Relaxed structures: amorphous As12Ge5Te45S38

A learned potential made each cell by melting and quenching, and DFT then relaxed it at 0 K.

A cell of the glass, with its volume free (12 As, 5 Ge, 38 S and 45 Te atoms), relaxed in r2SCAN+rVV10:
100
Lattice="14.5737 0 0 0 14.5737 0 0 0 14.5737" pbc="T T T"
Te 4.777 0.124 0.568
Te 8.117 8.603 0.801
As 13.365 11.996 0.804
Te 10.515 7.344 0.945
Te 3.241 8.848 0.899
Te 8.75 0.38 1.021
Te 1.722 14.42 0.972
S 13.898 14.006 1.713
S 10.732 3.826 1.803
As 8.6 4.635 1.797
Te 3.904 3.82 1.874
Te 1.446 2.569 2.021
S 0.06 10.405 1.996
Te 4.846 12.274 2.137
S 7.209 2.849 2.253
S 11.629 11.817 2.285
Te 1.129 5.642 2.539
S 4.81 8.203 2.567
Te 8.465 10.533 2.756
S 13.404 6.381 2.878
S 10.222 0.3 3.039
S 13.062 2.347 3.361
Te 2.511 12.851 3.531
Ge 13.07 10.683 3.571
As 11.247 3.561 3.996
S 8.42 5.25 4.06
Te 6.085 10.206 4.248
S 11.8 9.017 4.307
S 9.827 1.73 4.382
Te 2.527 8.304 4.365
Te 6.345 14.488 4.351
As 7.127 3.427 4.471
Te 4.537 4.267 4.566
Ge 13.324 7.477 4.834
Te 3.734 0.538 4.944
S 14.074 11.77 5.223
Ge 14.229 2.302 5.305
As 12.676 13.577 5.343
S 10.552 12.57 5.44
S 0.717 0.467 5.644
S 0.792 4.276 5.566
Te 3.222 10.725 5.563
S 0.558 8.053 5.934
Te 6.97 12.342 5.937
Te 6.323 6.688 5.97
S 12.171 6.297 6.366
S 12.704 2.74 6.928
Ge 13.668 4.76 6.954
S 8.543 7.274 6.955
S 11.686 10.214 7.642
S 12.688 13.66 7.622
As 10.79 12.356 7.659
Te 9.205 4.463 7.758
Te 4.555 7.969 7.785
Te 9.745 1.517 7.93
Te 6.817 1.363 8.103
Te 2.987 13.218 8.124
As 1.824 6.137 8.672
S 3.31 4.391 8.757
As 1.94 2.574 8.927
Te 8.259 8.738 8.898
S 14.406 5.01 9.046
S 2.578 9.889 9.008
As 13.361 10.652 9.036
Te 4.042 0.952 9.345
S 13.78 8.485 9.434
Te 4.93 11.779 9.518
Te 7.241 13.454 9.457
Te 10.672 5.255 9.889
Te 6.173 7.271 9.919
Ge 1.233 8.864 10.372
Te 10.554 1.285 10.498
Te 13.505 2.16 10.776
S 2.012 6.807 10.846
Te 5.667 3.344 10.91
S 7.541 10.889 10.863
S 12.041 11.205 10.903
S 1.518 2.335 11.107
Te 13.212 13.938 11.243
S 10.973 9.519 11.352
As 1.903 11.935 11.559
Te 8.826 5.48 11.939
Te 7.107 1.494 12.328
S 0.882 10.023 12.273
S 9.348 13.305 12.281
S 12.206 8.308 12.45
S 0.542 13.411 12.673
Te 3.855 4.273 12.823
As 8.421 11.271 12.845
As 5.082 13.2 12.924
Te 4.79 8.521 13.186
S 3.398 11.716 13.295
Te 13.236 2.563 13.542
Te 8.992 3.19 13.561
Te 13.287 5.26 13.699
Te 5.677 6.043 13.949
S 6.618 11.996 14.078
Te 10.845 13.873 14.056
Te 1.211 6.386 14.421
S 12.071 8.853 14.419

A cell of the glass, with its volume free (12 As, 5 Ge, 38 S and 45 Te atoms), relaxed in r2SCAN+rVV10:
100
Lattice="14.6095 0 0 0 14.6095 0 0 0 14.6095" pbc="T T T"
Te 11.451 3.026 0.106
Te 0.54 6.994 0.245
Te 14.243 3.135 0.256
S 7.006 10.191 0.474
S 7.844 7.045 0.62
S 2.604 10.225 0.847
Te 6.187 1.274 1.024
Te 11.251 0.399 1.195
Te 1.213 13.789 1.237
Te 11.247 5.84 1.271
Te 8.008 3.27 1.582
Te 3.028 4.838 1.666
Te 14.261 10.534 1.696
Te 10.498 8.904 1.801
Te 3.792 8.737 2.368
S 11.958 10.689 2.572
Te 5.995 10.395 2.772
Te 14.574 2.344 2.858
Te 0.233 8.091 2.854
Te 3.396 13.384 2.892
Te 8.284 12.825 3.032
Te 4.093 2.64 3.051
Te 11.582 5.077 3.857
As 6.433 5.482 3.944
Te 14.334 4.743 4.239
Te 12.677 13.781 4.373
Te 6.276 14.263 4.494
S 8.631 5.313 4.551
Te 9.303 1.35 4.672
S 5.453 3.65 4.84
S 2.541 14.225 4.972
Te 9.698 11.76 5.136
Te 3.374 7.317 5.41
Te 12.522 8.753 5.443
Te 7.937 9.445 5.439
S 0.791 11.167 5.608
Te 11.879 1.813 5.692
Te 4.507 10.888 5.799
As 8.595 3.581 6.085
Te 6.036 6.885 6.142
Te 2.403 5.011 6.432
As 2.466 12.483 6.428
S 13.163 6.827 6.723
Te 13.808 12.641 6.652
S 10.675 3.883 6.819
Te 6.254 12.964 6.92
S 0.559 2.224 7.044
S 4.022 1.674 7.303
Te 11.655 10.41 7.491
S 13.714 3.499 7.733
S 11.83 0.457 7.78
Te 8.271 0.491 7.883
As 0.27 7.717 8.028
Te 9.022 9.2 8.052
S 1.491 5.784 8.524
S 2.978 0.446 8.589
Te 5.97 2.468 8.673
As 3.487 9.108 8.677
Te 8.49 6.472 8.874
S 5.665 9.797 8.963
Ge 12.776 1.995 9.144
As 1.579 2.133 9.112
S 4.686 4.526 9.433
S 2.29 10.938 9.374
S 13.836 7.932 9.918
As 12.232 5.153 10.144
S 14.485 1.016 10.211
S 11.297 3.027 10.423
S 9.165 12.254 10.351
S 7.724 3.562 10.549
Te 8.481 0.006 10.556
S 3.653 7.745 10.576
As 6.267 5.155 10.775
Te 10.204 6.621 10.997
Ge 5.327 9.137 11.069
S 11.88 10.381 11.347
Te 0.731 6.098 11.628
Ge 2.517 11.123 11.581
S 4.972 0.516 11.916
Ge 10.674 12.182 11.99
S 11.648 14.19 12.034
S 1.84 13.194 12.086
S 13.131 5.286 12.237
S 7.125 8.471 12.176
Te 2.11 3.662 12.314
S 4.588 10.805 12.351
S 1.019 9.783 12.567
As 6.471 13.618 12.805
S 12.3 9.503 13.162
Ge 3.467 14.216 13.268
Te 4.189 4.666 13.772
As 10.122 9.446 13.816
As 2.438 8.618 13.865
S 7.862 0.234 14.045
Te 7.971 4.984 13.982
S 9.842 11.703 14.009
Te 13.03 13.946 14.023
As 6.142 8.279 14.295
S 2.261 0.979 14.563
S 4.889 13.094 14.558

A cell of the glass, with its volume free (12 As, 5 Ge, 38 S and 45 Te atoms), relaxed in r2SCAN+rVV10:
100
Lattice="14.4632 0 0 0 14.4632 0 0 0 14.4632" pbc="T T T"
Ge 6.1 0.021 0.337
S 9.349 3.218 0.452
As 11.635 3.447 0.481
Te 0.252 10.287 0.481
Te 4.273 11.422 0.51
S 7.436 9.873 0.873
Ge 10.378 8.234 1.015
S 12.555 7.7 1.223
S 8.099 14.418 1.386
S 9.258 6.401 1.576
Te 1.645 7.147 1.7
S 6.57 4.231 1.822
S 4.558 0.103 1.987
Te 9.47 10.406 2.189
Te 1.721 3.171 2.282
Te 13.997 0.013 2.702
S 3.666 7.344 2.954
As 5.194 3.188 3.193
Te 11.717 1.412 3.274
S 2.57 10.675 3.271
S 5.416 13.147 3.265
Te 0.31 5.326 3.414
Te 14.258 10.679 3.509
Ge 7.258 14.372 3.472
Te 12.795 7.965 3.603
S 11.782 11.389 3.88
As 7.084 5.833 4.114
Te 9.116 3.937 4.189
S 6.732 1.869 4.401
As 3.537 9.088 4.434
Te 2.697 13.778 4.827
S 5.351 4.673 4.942
S 9.306 7.67 5.148
Te 7.007 10.748 5.101
Te 12.806 3.186 5.197
Te 8.682 12.992 5.191
Te 2.358 2.025 5.287
Te 10.964 5.685 5.29
Te 0.008 13.399 5.361
As 11.038 10.592 5.871
Te 1.472 8.333 6.044
S 7.676 6.869 6.106
Te 9.059 1.878 6.48
S 12.472 8.939 6.546
S 5.63 14.163 7.16
S 4.741 6.832 7.284
Te 1.418 10.82 7.269
Te 5.286 10.895 7.259
S 12.108 12.075 7.306
S 13.611 5.382 7.386
Te 4.081 2.826 7.521
Te 11.645 1.608 7.626
Te 1.653 4.484 7.647
As 6.038 8.499 8.221
As 13.255 10.371 8.194
Te 7.783 13.942 8.262
Te 8.232 4.389 8.417
Te 3.753 0.328 8.761
As 0.226 2.452 8.842
S 9.492 7.812 8.792
S 9.202 11.12 9.11
As 12.305 4.98 9.179
As 3.537 6.68 9.193
S 10.215 9.416 9.781
S 4.499 8.665 9.904
Te 10.915 0.102 9.987
Te 0.36 7.543 9.991
S 7.846 2.669 10.093
Te 5.046 4.596 10.142
S 1.519 1.286 10.156
Te 7.841 6.569 10.211
S 12.539 6.995 10.322
Te 2.026 10.885 10.319
Te 14.189 12.622 10.419
S 13.741 3.74 10.456
S 3.748 12.363 10.51
S 6.912 13.615 10.536
Ge 8.039 11.733 10.954
Te 9.803 2.166 11.427
S 6.993 9.867 11.695
Te 12.597 10.815 11.761
Te 3.073 3.833 12
As 4.047 1.239 12.364
Te 1.164 6.874 12.564
S 9.236 12.109 12.82
Te 5.319 7.176 13.196
S 10.126 8.575 13.256
S 11.421 5.157 13.371
Te 3.008 8.861 13.361
Ge 8.448 10.082 13.382
S 6.01 1.802 13.477
S 5.626 12.727 13.471
Te 14.179 1.027 13.771
S 11.758 1.486 13.784
As 9.24 5.283 13.983
S 2.76 0.801 14.116
Te 0.455 3.649 14.245
Te 12.619 12.014 14.224
Te 4.734 4.802 14.294
Te 1.837 12.686 14.405

A cell of the glass, with its volume free (12 As, 5 Ge, 38 S and 45 Te atoms), relaxed in r2SCAN+rVV10:
100
Lattice="14.6232 0 0 0 14.6232 0 0 0 14.6232" pbc="T T T"
Te 7.688 4.852 0.348
Te 3.243 4.187 0.411
S 13.801 7.926 0.82
Te 13.365 12.903 0.792
Te 5.303 2.287 0.95
Te 4.487 14.191 0.938
S 6.112 7.654 0.961
S 2.82 8.494 1.202
Te 9.362 12.833 1.253
S 14.227 4.357 1.427
Ge 10.071 9.259 1.902
As 12.113 4.948 2.035
Te 0.596 0.784 2.122
S 8.393 10.739 2.085
Ge 4.432 7.529 2.421
S 11.813 2.772 2.633
S 8.522 2.652 2.737
S 9.421 7.434 3.048
S 12.014 9.588 2.981
S 3.94 5.58 3.237
Te 1.492 11.438 3.178
Te 4.07 12.621 3.278
Te 1.692 2.804 3.727
Te 6.398 2.565 4.095
S 12.586 5.832 4.107
Ge 11.398 7.725 4.099
S 5.102 8.895 4.11
Te 0.115 13.624 4.183
As 10.206 2.739 4.255
S 10.434 0.471 4.458
Te 1.765 6.473 4.521
Te 6.912 13.624 4.522
As 7.735 11.067 5.042
S 9.936 11.66 5.196
Te 3.482 1.422 5.287
S 13.496 1.834 5.526
Te 3.381 8.477 5.716
Ge 11.785 0.546 6.239
S 8.774 5.604 6.224
S 7.385 2.389 6.333
S 11.463 8.247 6.291
Te 13.651 9.261 6.268
Te 3.604 11.881 6.319
S 0.398 7.32 6.592
As 6.741 4.562 6.69
Te 7.701 8.425 6.931
Te 5.591 13.816 6.909
Te 3.189 4.066 6.988
Te 12.576 12.874 7.161
S 7.334 10.871 7.288
Te 1.778 0.145 7.437
As 10.11 11.766 7.441
Te 0.011 2.22 7.608
Te 5.29 7.519 7.772
S 10.94 1.812 7.871
S 8.953 13.678 7.956
As 9.39 4.82 8.314
As 4.235 10.837 8.74
Te 12.447 5.946 8.916
S 2.193 9.835 8.91
S 7.194 4.73 8.959
Te 2.271 5.981 9.007
Te 3.981 2.217 9.114
S 10.214 6.759 9.227
As 10.518 0.068 9.271
S 4.043 12.844 9.72
S 14.009 10.133 10.223
Te 1.27 13.408 10.32
S 10.817 10.294 10.541
Te 6.796 14.313 10.491
Te 8.859 1.516 10.747
Te 3.977 4.59 10.725
S 13.552 13.678 10.902
Te 13.208 1.493 10.952
As 1.503 10.162 11.094
S 6.731 10.639 11.127
S 9.918 11.981 11.266
Te 12.613 4.603 11.412
Te 4.85 1.164 11.814
Te 9.838 5.019 11.807
Te 4.238 7.81 12.005
S 1.656 8.109 12.05
As 12.606 10.168 11.988
S 12.65 7.912 12.132
S 6.926 7.365 12.234
Te 4.744 11.74 12.195
Te 2.238 3.369 12.621
S 6.999 5.382 12.635
As 8.34 11.061 12.641
Te 2.258 13.689 13.019
S 12.938 1.659 13.409
Te 7.741 13.425 13.674
Te 0.639 11.596 13.901
Te 11.571 14.327 13.857
Te 9.865 3.349 14.049
As 11.925 7.349 14.183
S 10.465 9.098 14.345
Te 0.258 6.065 14.398
Ge 4.55 8.811 14.396
S 5.247 10.901 14.505

A cell of the glass, with its volume free (12 As, 5 Ge, 38 S and 45 Te atoms), relaxed in r2SCAN+rVV10:
100
Lattice="14.5062 0 0 0 14.5062 0 0 0 14.5062" pbc="T T T"
As 9.058 5.346 0.072
S 5.539 12.677 0.08
S 3.71 1.436 0.281
S 1.567 3.935 0.643
Te 14.199 5.542 0.579
Ge 5.606 0.325 0.713
Te 1.022 7.932 0.838
S 7.276 6.463 0.983
S 10.372 10.364 0.962
S 9.116 13.548 1.321
S 10.338 2.389 1.367
Te 4.946 9.381 1.431
S 13.465 11.617 1.434
As 13.227 1.391 1.791
S 0.848 0.605 1.909
S 7.009 3.457 1.986
S 0.788 11.339 2.295
As 9.02 11.502 2.429
Ge 1.409 2.717 2.506
As 12.022 10.183 2.499
Ge 10.194 0.507 2.571
S 4.388 7.423 2.679
Te 10.01 6.907 2.895
S 5.827 0.118 2.96
S 12.233 0.024 3.319
Ge 7.127 1.856 3.534
S 3.353 2.986 3.54
Te 1.194 8.796 3.498
As 6.909 4.97 3.732
Te 12.533 6.358 3.74
S 14.233 3.205 3.889
S 10.702 11.534 3.931
S 1.412 6.321 4.244
S 9.123 5.052 4.253
S 9.068 1.129 4.391
Te 4.124 11.517 4.65
Ge 5.01 7.944 4.794
Te 0.478 12.672 4.808
S 7.13 8.345 4.964
Te 3.015 1.177 5.119
S 6.45 3.214 5.168
Te 13.789 10.044 5.618
Te 7.132 11.542 5.574
S 3.711 9.463 5.845
S 4.379 6.061 5.874
S 2.312 6.297 6.046
Te 0.7 2.418 6.148
Te 11.959 7.622 6.177
Te 6.937 14.054 6.722
Te 9.519 10.593 6.806
Te 13.781 13.959 7.041
Te 2.924 12.752 7.056
Te 8.093 6.85 7.185
Te 13.508 5.697 7.492
Te 10.95 2.254 7.71
Te 4.475 2.761 7.799
Te 12.548 11.366 8.029
Te 8.296 3.109 8.507
As 6.725 8.606 8.67
Te 5.158 13.393 8.723
Te 0.685 7.282 8.941
S 8.295 10.34 8.923
Te 2.026 2.145 8.979
S 11.232 7.884 9.207
Te 9.71 5.828 9.371
Te 1.237 13.83 9.367
Te 0.297 10.949 9.724
Te 10.06 13.738 9.659
Te 5.545 4.333 9.838
Te 11.658 3.212 10.196
Te 8.092 1.055 10.502
S 3.459 7.828 10.589
Te 10.673 9.792 10.563
S 7.092 7.63 10.666
Te 0.2 4.271 10.869
S 12.913 1.19 11.011
Te 4.258 11.409 11.181
S 5.629 2.496 11.451
Te 13.943 7.123 11.462
S 2.535 4.465 11.683
As 5.303 8.289 12.001
Te 13.243 9.94 12
Te 9.777 12.77 12.216
S 7.757 11.383 12.26
As 2.707 6.609 12.385
As 6.108 12.956 12.406
Te 3.009 0.579 12.625
As 14.017 2.317 12.622
S 8.154 4.301 12.705
Te 9.894 7.282 12.968
S 4.867 6.313 13.096
Te 1.082 13.222 13.154
Te 2.585 10.907 13.335
S 12.197 3.492 13.417
As 6.273 3.343 13.514
As 10.933 1.58 13.818
S 7.245 1.311 14.072
Te 12.238 7.995 14.326
S 12.594 0.163 14.397
Te 7.388 8.69 14.469

A cell of the glass, with its volume free (12 As, 5 Ge, 38 S and 45 Te atoms), relaxed in r2SCAN+rVV10:
100
Lattice="14.7494 0 0 0 14.7494 0 0 0 14.7494" pbc="T T T"
Te 12.967 4.347 0.058
Te 12.332 13.792 0.097
Te 7.025 5.465 0.425
S 2.017 1.435 1.103
S 10.233 7.429 1.159
Te 10.476 4.946 1.283
S 6.569 11.156 1.419
S 10.211 1.671 1.946
Te 14.704 11.079 1.96
Te 2.662 11.569 2.22
S 6.747 7.955 2.296
As 0.792 2.706 2.532
Te 13.572 6.448 2.502
As 8.57 11.524 2.56
Te 8.148 2.348 2.841
S 10.284 8.4 2.934
S 2.212 4.489 3.056
S 8.119 13.623 3.226
Te 5.659 13.486 3.551
Te 11.707 0.449 3.697
Te 5.279 6.442 3.661
As 8.178 8.225 4.023
Te 11.528 12.481 4.045
Te 12.613 4.192 4.098
Te 0.765 7.536 4.095
Te 8.98 4.685 4.212
Te 0.238 14.25 4.438
S 1.24 1.705 4.518
Te 14.179 9.931 4.451
S 7.904 10.411 4.499
Te 2.502 12.681 4.739
S 5.499 0.678 4.943
Te 3.501 4.054 5.058
Te 4.045 8.438 5.129
Te 11.519 6.955 5.677
Te 10.09 1.494 6.015
Te 7.104 4.796 6.24
Te 14.169 3.831 6.31
Te 9.821 12.248 6.61
S 11.133 9.072 6.82
As 6.384 14.691 6.9
Te 2.256 5.425 7.233
S 2.327 1.199 7.409
Te 5.386 8.465 7.472
As 8.959 8.743 7.51
Te 11.208 14.373 7.67
Te 12.867 5.825 7.846
S 4.723 13.369 7.761
Te 9.104 3.712 7.926
S 1.771 9.567 7.913
S 5.586 1.785 7.992
Te 14.109 9.355 8.04
S 13.468 11.682 8.323
Te 4.562 5.977 8.564
Te 0.45 0.446 8.694
As 3.94 0.466 8.839
Te 8.594 10.88 9.004
S 9.222 7.107 9.101
S 14.452 2.482 9.727
Ge 2.154 10.014 10.062
S 4.364 10.198 10.306
Te 7.84 3.755 10.426
Te 7.568 13.98 10.427
As 13.839 11.673 10.582
S 1.342 12.03 10.587
Te 11.613 4.312 10.729
Te 7.492 7.662 10.681
S 13.341 13.858 10.984
As 1.492 2.945 11.086
As 13.944 5.615 11.087
S 12.054 8.609 11.151
Te 9.053 1.401 11.263
S 1.382 8.299 11.272
S 5.112 1.818 11.964
S 3.843 13.412 12.047
Te 11.255 13.448 12.213
Ge 4.423 11.293 12.255
Ge 5.798 14.465 12.269
S 1.708 1.194 12.486
S 0.471 4.443 12.516
Te 10.528 10.024 12.486
S 6.594 11.002 12.593
S 4.676 7.46 12.835
Te 11.817 2.635 12.925
Te 12.509 6.931 12.934
Te 8.702 7.823 13.139
Ge 2.671 8.415 13.117
S 7.259 3.717 13.541
S 3.819 4.27 13.597
S 2.937 10.553 13.746
As 5.343 2.637 14.06
As 0.342 1.347 14.287
Ge 7.264 12.243 14.338
S 9.437 12.21 14.258
S 14.656 13.847 14.386
S 6.47 14.338 14.39
S 11.748 9.96 14.516
Te 14.15 8.702 14.575
As 4.456 6.132 14.677
S 1.612 7.377 14.738
